Relaxed structures from a DFT study of interstitial Ir in SiC (P63mc)

They can include metastable forms and reference structures, such as a clean host or a free molecule. Learned potentials proposed many of the starting structures, and made any amorphous part.

A periodic cell (C200IrSi200, charge -1), relaxed in DD-r2SCAN (15.1% exact exchange):
401
Lattice="15.3472 0 0 -7.6736 13.2911 0 0 0 20.0951" pbc="T T T"
Si 6.153 0 0.008
Si 9.207 0.001 0.001
Si -1.513 2.635 0.009
Si 4.607 2.661 0.001
Si 7.677 2.659 0.001
Si 10.749 2.656 0.002
Si -3.068 5.313 0.002
Si -0.005 5.324 0.007
Si 3.076 5.33 0.008
Si 6.141 5.32 0.001
Si 9.21 5.318 0.002
Si -4.607 7.979 0.002
Si -1.537 7.974 0.003
Si 1.533 7.974 0.004
Si 4.603 7.974 0.001
Si 7.674 7.982 0.002
Si -3.066 10.625 0.007
Si -0.002 10.632 0.004
Si 3.064 10.63 0.001
Si -6.149 10.665 0.009
Ir 1.254 0.725 1.164
C 9.206 0.001 1.884
C 4.632 2.675 1.885
C 7.68 2.661 1.885
C 10.74 2.657 1.887
C 13.786 2.668 1.9
C -3.073 5.321 1.886
C -0.008 5.332 1.892
C 3.079 5.343 1.891
C 6.144 5.322 1.885
C 9.209 5.318 1.886
C -4.603 7.97 1.886
C -1.535 7.975 1.887
C 1.534 7.978 1.888
C 4.603 7.973 1.884
C 7.67 7.973 1.887
C -3.06 10.619 1.892
C 0.001 10.632 1.888
C 3.064 10.631 1.886
C 6.121 10.613 1.878
C 9.203 10.606 1.9
C -1.508 13.287 1.891
C 4.577 13.286 1.878
C 1.583 2.784 1.955
C -4.472 13.271 1.955
Si 6.152 1.77 2.516
Si 9.21 1.772 2.514
Si 12.269 1.764 2.523
Si -1.542 4.439 2.52
Si 4.608 4.444 2.516
Si 7.675 4.432 2.513
Si 10.743 4.429 2.514
Si 1.539 4.475 2.539
Si -3.071 7.089 2.515
Si -0.004 7.095 2.517
Si 3.074 7.099 2.518
Si 6.139 7.091 2.514
Si 9.207 7.09 2.514
Si -4.601 9.737 2.52
Si -1.532 9.741 2.517
Si 1.533 9.747 2.516
Si 4.599 9.738 2.513
Si 7.661 9.744 2.523
Si -3.03 12.387 2.539
Si 0.011 12.405 2.518
Si 3.058 12.406 2.513
C 7.582 13.239 2.51
Si 3.128 1.807 2.57
Si 6.065 12.363 2.573
Si -0.08 1.833 2.668
Si -6.127 12.306 2.668
C 3.077 1.777 4.446
C 6.144 1.773 4.41
C 9.21 1.773 4.406
C 12.282 1.768 4.419
C -1.538 4.442 4.414
C 4.607 4.435 4.41
C 7.675 4.432 4.405
C 10.744 4.431 4.406
C 1.544 4.466 4.429
C -3.069 7.09 4.407
C -0.001 7.095 4.409
C 3.072 7.097 4.409
C 6.14 7.091 4.406
C 9.209 7.09 4.406
C -4.597 9.739 4.414
C -1.53 9.744 4.409
C 1.534 9.747 4.406
C 4.597 9.736 4.406
C 7.672 9.754 4.419
C -3.034 12.396 4.429
C 0.008 12.404 4.409
C 3.056 12.405 4.406
C 0.006 1.852 4.514
C -6.067 12.371 4.514
C 6.061 12.361 4.467
Si 7.666 13.287 4.91
Si 6.154 -0.001 5.036
Si 9.208 0 5.027
Si 4.613 2.664 5.041
Si 7.677 2.66 5.026
Si 10.746 2.657 5.028
Si -3.07 5.321 5.028
Si 0.001 5.326 5.035
Si 3.075 5.331 5.036
Si 6.141 5.32 5.026
Si 9.209 5.318 5.025
Si -4.602 7.973 5.028
Si -1.534 7.976 5.027
Si 1.535 7.978 5.027
Si 4.604 7.975 5.027
Si 7.674 7.979 5.028
Si -3.062 10.63 5.035
Si 0.002 10.633 5.027
Si 3.069 10.633 5.024
Si -1.542 2.68 5.07
Si 1.548 2.694 5.06
Si -6.125 10.616 5.07
Si 6.122 10.621 5.054
Si -4.567 13.285 5.06
Si 4.585 13.283 5.054
C 3.086 0.006 6.938
C 6.146 0.004 6.92
C 9.209 0.003 6.914
C 12.266 0.005 6.932
C 15.344 -0.001 6.88
C 1.548 2.671 6.938
C 4.614 2.664 6.923
C 7.677 2.661 6.912
C 10.741 2.662 6.915
C 13.801 2.668 6.941
C -3.072 5.318 6.915
C -0.002 5.321 6.919
C 3.076 5.322 6.92
C 6.142 5.319 6.912
C 9.209 5.318 6.911
C -4.604 7.973 6.915
C -1.535 7.975 6.913
C 1.535 7.976 6.912
C 4.607 7.975 6.914
C 7.675 7.972 6.915
C -3.067 10.63 6.919
C 0.001 10.634 6.912
C 3.069 10.634 6.911
C 6.137 10.621 6.932
C 9.211 10.619 6.941
Si 1.527 0.882 7.526
Si 7.677 0.889 7.542
Si 10.741 0.891 7.547
Si 13.821 0.881 7.53
Si 0.001 3.547 7.546
Si 6.145 3.548 7.543
Si 9.209 3.547 7.539
Si -1.537 6.204 7.541
Si 1.537 6.204 7.54
Si 4.608 6.205 7.542
Si 7.675 6.203 7.539
Si 10.743 6.203 7.54
Si -3.07 8.86 7.541
Si 0 8.861 7.538
Si 3.071 8.862 7.537
Si 6.141 8.857 7.547
Si -4.602 11.52 7.546
Si -1.533 11.521 7.54
Si 1.536 11.521 7.537
Si 4.604 11.52 7.542
Si 7.673 11.53 7.53
Si 4.612 0.892 7.551
Si 3.078 3.549 7.551
Si 12.272 3.548 7.551
Si 9.208 8.855 7.551
C 1.534 0.886 9.424
C 4.61 0.891 9.437
C 7.676 0.89 9.431
C 10.739 0.891 9.434
C 13.812 0.887 9.426
C -0.001 3.548 9.433
C 3.076 3.548 9.437
C 6.143 3.548 9.432
C 9.208 3.547 9.43
C 12.272 3.548 9.437
C -1.537 6.204 9.431
C 1.536 6.204 9.43
C 4.608 6.204 9.431
C 7.675 6.202 9.43
C 10.742 6.203 9.431
C -3.07 8.859 9.431
C -0.001 8.861 9.429
C 3.07 8.86 9.428
C 6.14 8.856 9.434
C 9.208 8.855 9.437
C -4.602 11.518 9.433
C -1.534 11.52 9.43
C 1.534 11.521 9.428
C 4.602 11.518 9.431
C 7.673 11.519 9.426
Si 0 0.001 10.04
Si 3.069 0.002 10.042
Si 6.142 0.002 10.049
Si 9.207 0.002 10.049
Si 12.277 0.002 10.042
Si 1.536 2.658 10.042
Si 13.811 2.658 10.044
Si -0.001 5.318 10.047
Si 3.072 5.319 10.049
Si -1.536 7.975 10.049
Si 1.535 7.975 10.047
Si 4.605 7.974 10.049
Si -3.069 10.632 10.047
Si 0 10.634 10.047
Si 3.069 10.633 10.046
Si 6.14 10.632 10.042
Si 9.207 10.632 10.044
Si 4.609 2.662 10.052
Si 7.675 2.66 10.051
Si 10.74 2.661 10.052
Si -3.072 5.318 10.052
Si 6.141 5.318 10.051
Si 9.208 5.317 10.05
Si -4.604 7.973 10.052
Si 7.674 7.972 10.052
C 3.071 0 11.924
C 6.142 0.001 11.93
C 9.206 0.001 11.931
C 12.273 0.001 11.925
C 15.345 0 11.922
C 1.535 2.661 11.924
C 4.608 2.661 11.932
C 7.674 2.659 11.934
C 10.74 2.66 11.934
C 13.809 2.66 11.926
C -3.072 5.319 11.934
C -0.002 5.32 11.928
C 3.071 5.32 11.93
C 6.14 5.317 11.934
C 9.208 5.317 11.935
C -4.604 7.973 11.934
C -1.536 7.975 11.933
C 1.534 7.975 11.931
C 4.603 7.973 11.931
C 7.673 7.972 11.934
C -3.068 10.63 11.928
C -0.001 10.633 11.931
C 3.066 10.631 11.927
C 6.137 10.63 11.925
C 9.208 10.63 11.926
Si -0.002 1.773 12.545
Si 3.071 1.774 12.549
Si 1.534 4.435 12.549
Si -6.139 12.404 12.545
Si -3.066 12.403 12.549
Si 6.134 12.403 12.543
Si 6.14 1.772 12.56
Si 9.207 1.772 12.562
Si 12.275 1.773 12.553
Si -1.536 4.433 12.555
Si 4.604 4.432 12.56
Si 7.673 4.431 12.563
Si 10.742 4.431 12.563
Si -3.07 7.089 12.563
Si -0.001 7.09 12.559
Si 3.068 7.09 12.559
Si 6.138 7.089 12.562
Si 9.208 7.088 12.563
Si -4.603 9.746 12.555
Si -1.535 9.746 12.559
Si 1.533 9.746 12.559
Si 4.6 9.745 12.552
Si 7.672 9.746 12.553
Si 0 12.404 12.559
Si 3.065 12.403 12.552
C -0.003 1.774 14.428
C 3.071 1.774 14.433
C 6.14 1.771 14.448
C 12.274 1.772 14.441
C -1.536 4.435 14.442
C 1.533 4.441 14.43
C 4.603 4.433 14.448
C -0.002 7.091 14.447
C 3.067 7.09 14.447
C -4.602 9.744 14.442
C -1.534 9.745 14.447
C 1.53 9.745 14.448
C 4.595 9.742 14.438
C 7.671 9.745 14.441
C -6.139 12.402 14.428
C -3.061 12.399 14.43
C -0.001 12.403 14.447
C 3.06 12.4 14.438
C 6.127 12.399 14.424
C 9.207 1.771 14.451
C 7.673 4.431 14.452
C 10.742 4.431 14.452
C -3.07 7.089 14.452
C 6.137 7.089 14.451
C 9.207 7.088 14.452
Si 1.533 2.671 15.037
Si 6.127 10.628 15.047
Si -4.595 13.284 15.037
Si 4.593 13.285 15.047
Si 7.663 13.286 15.031
Si -1.536 2.662 15.051
Si 4.603 2.658 15.063
Si 7.673 2.658 15.073
Si 10.742 2.658 15.071
Si -3.07 5.317 15.072
Si -0.001 5.32 15.064
Si 3.067 5.319 15.066
Si 6.137 5.317 15.073
Si 9.207 5.317 15.074
Si -4.605 7.975 15.072
Si -1.536 7.975 15.072
Si 1.532 7.974 15.071
Si 4.6 7.974 15.068
Si 7.672 7.975 15.071
Si -6.137 10.63 15.051
Si -3.068 10.632 15.064
Si -0.002 10.632 15.071
Si 3.064 10.63 15.065
Si -1.534 13.289 15.066
Si 1.532 13.289 15.068
C -1.539 2.666 16.928
C 1.532 2.678 16.9
C 4.605 2.659 16.944
C -0.002 5.32 16.947
C 3.068 5.32 16.948
C -6.135 10.626 16.928
C -3.068 10.63 16.947
C 3.062 10.629 16.949
C 6.12 10.621 16.921
C -4.589 13.28 16.9
C -1.533 13.289 16.948
C 4.584 13.282 16.921
C 7.657 13.282 16.901
C 7.673 2.658 16.955
C 10.743 2.658 16.954
C -3.07 5.316 16.956
C 6.138 5.317 16.955
C 9.208 5.317 16.956
C -4.605 7.975 16.956
C -1.536 7.975 16.955
C 1.531 7.974 16.955
C 4.599 7.973 16.951
C 7.672 7.976 16.954
C -0.003 10.631 16.955
C 1.53 13.289 16.951
Si 1.55 0.896 17.474
Si 13.78 0.892 17.516
Si 7.662 11.488 17.516
Si 4.604 0.887 17.568
Si 7.672 0.885 17.583
Si 10.737 0.884 17.578
Si -0.001 3.544 17.563
Si 3.07 3.545 17.568
Si 6.138 3.545 17.584
Si 9.209 3.544 17.586
Si 12.279 3.543 17.587
Si -1.535 6.203 17.585
Si 1.533 6.201 17.584
Si 4.602 6.202 17.583
Si 7.673 6.204 17.586
Si 10.743 6.203 17.587
Si -3.07 8.861 17.585
Si -0.002 8.86 17.586
Si 3.066 8.859 17.584
Si 6.133 8.857 17.578
Si 9.207 8.863 17.587
Si -4.606 11.519 17.563
Si -1.538 11.519 17.584
Si 1.531 11.518 17.584
Si 4.597 11.515 17.569
C 1.637 0.946 19.242
C 13.747 0.888 19.39
C 7.641 11.462 19.39
C 4.639 0.895 19.459
C 7.68 0.887 19.472
C 10.734 0.884 19.468
C 6.144 3.548 19.473
C 9.213 3.545 19.475
C 12.289 3.538 19.479
C -0.012 3.563 19.455
C 3.093 3.571 19.459
C -1.537 6.206 19.474
C 1.534 6.204 19.475
C 4.607 6.209 19.472
C 7.676 6.207 19.475
C 10.744 6.204 19.475
C -3.068 8.858 19.474
C -0.002 8.86 19.476
C 3.066 8.859 19.474
C 6.132 8.855 19.468
C 9.208 8.875 19.479
C -4.595 11.501 19.455
C -1.535 11.518 19.475
C 1.531 11.518 19.474
C 4.594 11.514 19.462
Si 7.623 13.263 19.735
Si 1.542 2.743 20.055
Si 6.122 10.624 20.089
Si -4.528 13.256 20.055
Si 4.588 13.282 20.089

A periodic cell (C200IrSi200, charge +1), relaxed in r2SCAN:
401
Lattice="15.3894 0 0 -7.6947 13.3276 0 0 0 20.1543" pbc="T T T"
C 7.667 7.984 1.829
C -6.159 10.692 1.829
C 6.074 10.71 1.764
C 3.08 0.006 1.885
C 6.155 0.003 1.885
C 9.227 0.004 1.883
C 12.294 0.013 1.874
C 15.384 0.004 1.888
C 1.537 2.667 1.889
C 4.617 2.666 1.884
C 7.692 2.665 1.885
C 10.765 2.669 1.883
C 13.847 2.667 1.886
C -0.003 5.333 1.888
C 3.075 5.332 1.889
C 6.152 5.327 1.885
C 9.227 5.32 1.862
C 12.309 5.329 1.888
C -4.604 7.989 1.868
C -1.538 8 1.888
C 1.536 7.999 1.886
C 4.611 8 1.888
C -3.072 10.674 1.862
C -0.007 10.667 1.883
C 3.058 10.671 1.874
Si 7.609 9.823 2.3
Si -0.004 1.782 2.516
Si 3.079 1.783 2.513
Si 6.155 1.778 2.515
Si 9.23 1.778 2.514
Si 12.303 1.784 2.51
Si -1.54 4.442 2.515
Si 1.536 4.444 2.517
Si 4.612 4.438 2.513
Si 7.692 4.439 2.51
Si 10.767 4.441 2.511
Si -3.072 7.104 2.507
Si 0 7.109 2.515
Si 3.072 7.11 2.516
Si 6.149 7.102 2.5
Si 9.236 7.094 2.468
Si -4.603 9.779 2.468
Si -1.54 9.779 2.511
Si 1.529 9.778 2.51
Si 4.593 9.787 2.489
Si -6.154 12.448 2.5
Si -3.076 12.443 2.51
Si -0.003 12.442 2.514
Si 3.068 12.445 2.509
Si 6.133 12.453 2.489
C 7.293 10.005 4.117
Ir 8.862 9.1 4.293
C 0 1.786 4.414
C 3.088 1.803 4.412
C 6.157 1.776 4.415
C 9.234 1.774 4.414
C 12.307 1.788 4.41
C -1.533 4.438 4.413
C 1.536 4.444 4.414
C 4.599 4.421 4.412
C 7.694 4.429 4.417
C 10.782 4.421 4.416
C 6.094 7.036 4.418
C 9.295 6.991 4.392
C -3.041 7.087 4.411
C 0.006 7.106 4.413
C 3.07 7.104 4.414
C -4.485 9.779 4.392
C -1.516 9.776 4.416
C 1.527 9.772 4.41
C 4.556 9.772 4.403
C -3.067 12.447 4.417
C 0.003 12.441 4.414
C 3.071 12.443 4.411
C -6.124 12.528 4.418
C 6.127 12.492 4.403
Si -0.012 0.023 5.043
Si 6.169 0.005 5.042
Si 9.231 0.001 5.039
Si 12.288 0.029 5.038
Si 3.12 0.06 5.046
Si -1.539 2.668 5.038
Si 1.539 2.673 5.039
Si 4.62 2.664 5.042
Si 7.697 2.652 5.042
Si 10.773 2.654 5.041
Si -3.066 5.31 5.041
Si 0.001 5.33 5.039
Si 3.071 5.327 5.039
Si 6.125 5.265 5.046
Si -1.514 7.997 5.041
Si 1.537 7.996 5.038
Si 4.59 7.996 5.043
Si 0.01 10.667 5.041
Si 3.041 10.668 5.038
Si 9.251 5.263 5.065
Si -4.514 7.937 5.108
Si -3.01 10.681 5.065
Si 5.995 10.755 5.07
Si 7.599 7.61 5.251
Si -5.868 10.938 5.251
C 0.001 0.005 6.93
C 3.093 0.01 6.94
C 6.163 0 6.934
C 12.311 0 6.929
C -1.537 2.665 6.927
C 1.542 2.666 6.928
C 4.62 2.663 6.932
C 7.698 2.659 6.934
C 10.776 2.658 6.931
C -3.074 5.325 6.931
C 0.002 5.33 6.928
C 3.079 5.328 6.928
C 6.155 5.313 6.94
C -1.532 7.996 6.931
C 1.541 7.995 6.927
C 4.613 7.993 6.93
C 0.008 10.663 6.931
C 3.078 10.662 6.929
C 6.156 10.662 6.939
C 1.542 13.326 6.93
C 9.238 5.313 6.952
C 7.676 7.935 7.043
C -4.597 7.985 6.959
C -6.112 10.71 7.043
C -3.059 10.667 6.952
Si 1.545 0.894 7.567
Si 4.63 0.896 7.572
Si 7.701 0.885 7.566
Si 10.773 0.885 7.566
Si 13.848 0.893 7.563
Si 6.157 3.539 7.572
Si 9.24 3.534 7.576
Si 12.315 3.548 7.564
Si 0.002 3.554 7.561
Si 3.08 3.553 7.563
Si -1.534 6.217 7.563
Si 1.54 6.218 7.561
Si 4.615 6.212 7.567
Si 7.693 6.159 7.637
Si 10.782 6.198 7.584
Si -3.055 8.888 7.584
Si 0.007 8.885 7.564
Si 3.073 8.885 7.563
Si 6.135 8.881 7.584
Si 9.244 8.879 7.568
Si -4.565 11.583 7.637
Si -1.518 11.555 7.576
Si 1.542 11.552 7.566
Si 4.609 11.555 7.575
Si 7.688 11.571 7.584
C 1.544 0.887 9.46
C 4.623 0.89 9.464
C 7.699 0.886 9.459
C 10.775 0.886 9.458
C 13.852 0.888 9.456
C 6.158 3.548 9.464
C 9.238 3.545 9.466
C 0.002 3.553 9.454
C 3.081 3.552 9.456
C 12.314 3.551 9.457
C -1.537 6.219 9.456
C 1.541 6.218 9.454
C 4.621 6.217 9.46
C 7.697 6.195 9.502
C 10.774 6.213 9.469
C -3.072 8.887 9.469
C 0.003 8.885 9.457
C 3.079 8.884 9.456
C 6.154 8.886 9.468
C 9.238 8.883 9.459
C 1.543 11.55 9.458
C -4.594 11.561 9.502
C -1.529 11.552 9.466
C 4.616 11.551 9.462
C 7.693 11.552 9.468
Si 0.001 0.004 10.086
Si 3.086 0.011 10.1
Si 6.162 0.001 10.088
Si 12.313 0.001 10.083
Si -1.536 2.665 10.081
Si 1.541 2.666 10.082
Si 4.618 2.665 10.087
Si 7.697 2.66 10.088
Si 10.777 2.66 10.085
Si -3.072 5.327 10.086
Si 0.003 5.33 10.08
Si 3.078 5.329 10.082
Si 6.15 5.319 10.1
Si 9.242 5.316 10.103
Si -4.612 7.994 10.088
Si -1.532 7.994 10.086
Si 1.541 7.994 10.081
Si 4.614 7.994 10.086
Si 7.697 7.991 10.089
Si -6.15 10.663 10.089
Si -3.061 10.663 10.103
Si 0.007 10.661 10.085
Si 3.078 10.661 10.083
Si 6.154 10.663 10.09
Si 1.542 13.326 10.083
C 0.002 0.002 11.969
C 3.08 0.005 11.979
C 6.158 0 11.972
C 9.235 -0.001 11.968
C 12.313 0 11.968
C -1.537 2.666 11.966
C 1.54 2.666 11.968
C 4.617 2.666 11.972
C 7.695 2.664 11.972
C 10.775 2.664 11.97
C -3.075 5.329 11.97
C 0.001 5.33 11.967
C 3.078 5.33 11.968
C 6.152 5.327 11.979
C 9.238 5.326 11.981
C -4.615 7.995 11.971
C -1.536 7.995 11.97
C 1.54 7.995 11.966
C 4.616 7.995 11.969
C 7.696 7.995 11.971
C -6.154 10.662 11.971
C -3.071 10.661 11.981
C 0.003 10.661 11.97
C 3.078 10.661 11.968
C 6.156 10.662 11.971
Si 0.001 1.779 12.599
Si 3.078 1.781 12.605
Si 6.156 1.777 12.602
Si 9.235 1.776 12.6
Si 12.314 1.778 12.598
Si -1.536 4.442 12.599
Si 1.539 4.443 12.599
Si 4.613 4.441 12.605
Si 7.695 4.439 12.605
Si 10.778 4.439 12.604
Si -3.075 7.106 12.6
Si 0.002 7.106 12.599
Si 3.077 7.106 12.599
Si 6.155 7.106 12.601
Si 9.236 7.106 12.602
Si -4.614 9.773 12.602
Si -1.533 9.771 12.604
Si 1.54 9.771 12.598
Si 4.616 9.772 12.598
Si 7.696 9.773 12.6
Si -6.155 12.441 12.601
Si -3.075 12.441 12.605
Si 0.002 12.438 12.6
Si 3.079 12.439 12.597
Si 6.157 12.441 12.598
C 0 1.78 14.491
C 3.076 1.78 14.495
C 6.154 1.778 14.494
C 9.234 1.778 14.492
C 12.312 1.78 14.489
C -1.538 4.443 14.492
C 1.538 4.443 14.493
C 4.613 4.442 14.495
C 7.693 4.442 14.495
C 10.775 4.442 14.494
C -3.077 7.108 14.492
C 0 7.107 14.492
C 3.075 7.107 14.491
C 6.154 7.108 14.491
C 9.234 7.108 14.492
C -4.617 9.774 14.492
C -1.537 9.772 14.494
C 1.537 9.772 14.489
C 4.614 9.773 14.489
C 7.694 9.774 14.489
C -6.156 12.441 14.491
C -3.078 12.441 14.495
C -0.001 12.439 14.492
C 3.077 12.44 14.489
C 6.155 12.442 14.489
Si -0.001 0.004 15.11
Si 3.077 0.003 15.113
Si 6.155 0.001 15.115
Si 9.233 0.001 15.113
Si 12.31 0.004 15.107
Si -1.539 2.667 15.114
Si 1.538 2.668 15.117
Si 4.615 2.667 15.117
Si 7.694 2.665 15.115
Si 10.773 2.666 15.113
Si -3.076 5.331 15.115
Si 0 5.331 15.116
Si 3.075 5.331 15.117
Si 6.153 5.33 15.113
Si 9.234 5.33 15.112
Si -4.616 7.996 15.112
Si -1.538 7.995 15.115
Si 1.537 7.996 15.114
Si 4.613 7.996 15.11
Si 7.694 7.997 15.109
Si -6.156 10.663 15.109
Si -3.077 10.662 15.112
Si 0 10.661 15.113
Si 3.073 10.661 15.107
Si 6.153 10.664 15.106
C -0.003 0.006 16.996
C 3.076 0.005 16.999
C 6.154 0.002 17.001
C 9.23 0.002 17
C 12.307 0.009 16.99
C -1.541 2.668 17.003
C 1.537 2.668 17.005
C 4.614 2.667 17.005
C 7.692 2.666 17.001
C 10.771 2.668 17
C -3.078 5.332 17.003
C -0.002 5.332 17.005
C 3.075 5.332 17.005
C 6.151 5.33 16.999
C 9.233 5.33 16.997
C -4.617 7.997 16.998
C -1.54 7.996 17.003
C 1.536 7.997 17.003
C 4.61 7.996 16.996
C 7.692 7.996 16.995
C -6.157 10.665 16.995
C -3.077 10.663 16.997
C -0.003 10.662 17
C 3.068 10.661 16.99
C 6.148 10.666 16.991
Si 1.536 0.891 17.63
Si 4.615 0.89 17.63
Si 7.692 0.89 17.63
Si 10.768 0.892 17.626
Si 13.847 0.891 17.627
Si -0.002 3.556 17.634
Si 3.075 3.556 17.634
Si 6.153 3.555 17.63
Si 9.231 3.553 17.626
Si 12.309 3.555 17.631
Si -1.541 6.221 17.633
Si 1.536 6.221 17.634
Si 4.614 6.221 17.63
Si 7.692 6.215 17.617
Si 10.771 6.219 17.626
Si -3.078 8.887 17.626
Si -0.002 8.886 17.631
Si 3.074 8.887 17.627
Si 6.148 8.886 17.612
Si 9.233 8.886 17.619
Si -4.614 11.556 17.617
Si -1.539 11.553 17.626
Si 1.533 11.553 17.626
Si 4.6 11.56 17.604
Si 7.691 11.557 17.612
C 1.536 0.89 19.528
C 4.615 0.891 19.526
C 7.69 0.891 19.526
C 10.763 0.896 19.521
C 13.845 0.891 19.525
C -0.003 3.556 19.53
C 3.075 3.556 19.53
C 6.153 3.554 19.526
C 9.229 3.551 19.519
C 12.308 3.555 19.528
C -1.542 6.221 19.531
C 1.536 6.222 19.53
C 4.614 6.221 19.528
C 7.69 6.209 19.506
C 10.77 6.217 19.52
C -3.077 8.889 19.52
C -0.003 8.888 19.528
C 3.073 8.889 19.525
C 6.144 8.89 19.502
C 9.231 8.886 19.514
C -4.61 11.56 19.506
C -1.538 11.556 19.519
C 1.528 11.555 19.521
C 4.583 11.57 19.482
C 7.685 11.559 19.502
Si 3.078 0.004 20.143
Si 6.154 0.003 20.146
Si 9.228 0.004 20.145
Si 12.298 0.007 20.135
Si 15.384 0.002 20.142
Si 4.615 2.667 20.147
Si 7.692 2.666 20.146
Si 10.767 2.668 20.145
Si 13.847 2.667 20.149
Si 6.153 5.329 20.143
Si 9.229 5.324 20.131
Si 12.308 5.331 20.148
Si -4.614 7.995 20.131
Si -1.54 7.999 20.148
Si 1.536 7.999 20.149
Si 4.612 8 20.142
Si 7.683 7.985 20.103
Si -6.152 10.679 20.103
Si -3.074 10.67 20.131
Si -0.005 10.666 20.145
Si 3.065 10.67 20.135
Si 6.114 10.686 20.07
Si 1.536 2.667 20.15
Si -0.003 5.333 20.151
Si 3.075 5.333 20.15
